Relaxed structures: P-6m2 WN(0001) on Pm-3m SrHg(111)

4 cells of WN(0001) on 1 of SrHg(111), with [2-1-10] along [10-1]; the film is strained by −1.9% and −1.9% in the plane and +1.5% along its normal. The learned potential PET-MAD placed the film on the substrate, for up to three pairs of terminations. DFT then relaxed up to 6 Å on each side of the interface, with the rest of the substrate held and the rest of the film rigid, and the same atoms of each slab alone.

The interface (6 Hg, 16 N, 6 Sr and 16 W atoms), relaxed in r2SCAN+rVV10:
44
Lattice="5.5842 0 0 -2.7921 4.8361 0 0 0 38.4" pbc="T T F"
Hg 0.003 3.227 7.37
Sr 2.797 1.614 8.24
Hg 0.002 0.001 9.381
Sr 0.002 3.225 10.613
Hg 2.791 1.616 11.659
Sr 0 0 12.828
Hg 0 3.224 13.968
Sr 2.774 1.626 15.088
Hg 5.554 0.022 16.148
Sr -0.014 3.24 17.336
Hg 2.8 1.617 18.305
Sr -0.007 0.015 19.44
N -0.008 1.645 21.188
N 2.785 1.629 21.177
N -1.389 4.039 21.188
N 1.374 4.04 21.189
W 1.395 0.828 22.415
W 4.173 0.828 22.415
W -0.008 3.241 22.406
W 2.784 3.233 22.415
N -0.008 1.629 23.87
N 2.784 1.63 23.869
N -1.405 4.048 23.87
N 1.388 4.048 23.87
W 1.392 0.822 25.308
W 4.183 0.822 25.309
W -0.005 3.24 25.303
W 2.787 3.239 25.309
N -0.01 1.631 26.754
N 2.782 1.631 26.754
N -1.406 4.049 26.754
N 1.386 4.049 26.754
W 1.387 0.829 28.221
W 4.179 0.829 28.221
W -0.009 3.247 28.221
W 2.783 3.247 28.221
N -0.01 1.636 29.621
N 2.782 1.636 29.621
N -1.406 4.054 29.621
N 1.386 4.054 29.621
W 1.385 0.831 31.059
W 4.177 0.831 31.059
W -0.011 3.249 31.059
W 2.781 3.249 31.059

The strained slab of P-6m2 WN(0001) alone (16 N and 16 W atoms), relaxed in r2SCAN+rVV10:
32
Lattice="5.5842 0 0 -2.7921 4.8361 0 0 0 23.04" pbc="T T F"
N -0.015 1.631 6.597
N 2.777 1.631 6.597
N -1.411 4.049 6.597
N 1.382 4.049 6.597
W 1.382 0.825 7.747
W 4.174 0.825 7.748
W -0.014 3.243 7.748
W 2.778 3.243 7.748
N -0.016 1.632 9.271
N 2.776 1.632 9.271
N -1.412 4.05 9.271
N 1.38 4.05 9.271
W 1.381 0.825 10.673
W 4.173 0.825 10.673
W -0.015 3.243 10.673
W 2.777 3.243 10.673
N -0.019 1.634 12.128
N 2.773 1.634 12.128
N -1.415 4.052 12.128
N 1.377 4.052 12.128
W 1.378 0.832 13.595
W 4.17 0.832 13.595
W -0.018 3.25 13.595
W 2.774 3.25 13.595
N -0.019 1.638 14.995
N 2.773 1.638 14.995
N -1.415 4.056 14.995
N 1.378 4.056 14.995
W 1.376 0.833 16.433
W 4.168 0.833 16.433
W -0.02 3.251 16.433
W 2.772 3.251 16.433

The interface (6 Hg, 16 N, 6 Sr and 16 W atoms), relaxed in r2SCAN+rVV10:
44
Lattice="5.5842 0 0 -2.7921 4.8361 0 0 0 38.4" pbc="T T F"
Sr -2.787 4.835 7.195
Hg 0.003 3.221 8.364
Sr 2.797 1.611 9.541
Hg 0.002 0 10.601
Sr 0.003 3.223 11.792
Hg 2.792 1.612 12.92
Sr 0 0 14.06
Hg 0.022 3.214 15.26
Sr 2.802 1.61 16.248
Hg -2.78 4.834 17.496
Hg 2.741 1.659 19.302
Sr -0.04 3.265 19.439
N 2.751 0.05 21.32
N 5.542 0.044 21.327
N 1.359 2.459 21.32
N 4.141 2.459 21.32
W -0.044 1.646 22.55
W -1.449 4.08 22.549
W 1.362 4.08 22.55
W 2.749 1.657 22.57
N 2.748 0.041 24.003
N 5.542 0.044 24.006
N 1.349 2.465 24.005
N 4.148 2.465 24.003
W -0.043 1.656 25.449
W 2.752 1.655 25.446
W -1.434 4.072 25.45
W 1.354 4.075 25.449
N 2.749 0.045 26.894
N 5.541 0.045 26.894
N 1.353 2.463 26.894
N 4.145 2.463 26.894
W -0.043 1.661 28.361
W 2.75 1.661 28.361
W -1.438 4.079 28.361
W 1.354 4.079 28.361
N 2.749 0.05 29.761
N 5.541 0.05 29.761
N 1.353 2.468 29.761
N 4.145 2.468 29.761
W -0.045 1.663 31.2
W 2.748 1.663 31.2
W -1.441 4.081 31.2
W 1.351 4.081 31.2

The interface (6 Hg, 16 N, 6 Sr and 16 W atoms), relaxed in r2SCAN+rVV10:
44
Lattice="5.5842 0 0 -2.7921 4.8361 0 0 0 38.4" pbc="T T F"
Sr -2.787 4.835 6.922
Hg 0.003 3.221 8.09
Sr 2.797 1.611 9.267
Hg 0.002 0 10.327
Sr 0.003 3.223 11.518
Hg 2.792 1.612 12.647
Sr 0 0 13.787
Hg 0.032 3.203 14.857
Sr 2.799 1.603 15.995
Hg 5.564 0.003 17.463
Sr -0.002 3.213 18.55
Hg 2.806 1.59 19.183
W -2.763 4.798 21.505
W -1.358 2.378 21.617
W 1.422 2.382 21.591
W 0.036 4.793 21.617
N 1.399 0.761 23.044
N 2.815 3.213 23.044
N 4.238 0.757 23.054
N 0.03 3.186 23.055
W 1.438 2.373 24.471
W 4.204 2.383 24.475
W -2.757 4.795 24.476
W 0.02 4.809 24.475
N 1.432 0.767 25.933
N 4.213 0.771 25.934
N 0.034 3.184 25.93
N 2.826 3.181 25.933
W -1.363 2.378 27.39
W 1.429 2.378 27.39
W -2.759 4.796 27.39
W 0.033 4.796 27.39
N 1.429 0.767 28.784
N 4.221 0.767 28.784
N 0.033 3.185 28.784
N 2.825 3.185 28.784
W -1.363 2.382 30.311
W 1.429 2.382 30.311
W -2.759 4.8 30.311
W 0.033 4.8 30.311
N 1.428 0.772 31.463
N 4.22 0.772 31.463
N 0.031 3.19 31.463
N 2.824 3.19 31.463

The strained slab of P-6m2 WN(0001) alone (16 N and 16 W atoms), relaxed in r2SCAN+rVV10:
32
Lattice="5.5842 0 0 -2.7921 4.8361 0 0 0 23.04" pbc="T T F"
W 1.38 2.394 6.563
W 4.172 2.394 6.563
W -0.016 4.812 6.563
W 2.776 4.812 6.563
N 1.374 0.786 8.013
N 4.166 0.786 8.013
N -0.022 3.204 8.012
N 2.77 3.204 8.012
W 1.385 2.391 9.443
W 4.178 2.391 9.443
W -0.011 4.809 9.443
W 2.781 4.809 9.443
N 1.397 0.773 10.907
N 4.189 0.773 10.907
N 0.001 3.191 10.907
N 2.793 3.191 10.907
W 1.402 2.381 12.36
W 4.194 2.381 12.36
W 0.006 4.8 12.36
W 2.798 4.8 12.36
N 1.402 0.771 13.755
N 4.194 0.771 13.755
N 0.006 3.189 13.755
N 2.798 3.189 13.755
W 1.402 2.385 15.281
W 4.194 2.385 15.281
W 0.006 4.803 15.281
W 2.798 4.803 15.281
N 1.401 0.775 16.433
N 4.193 0.775 16.433
N 0.005 3.193 16.433
N 2.797 3.193 16.433
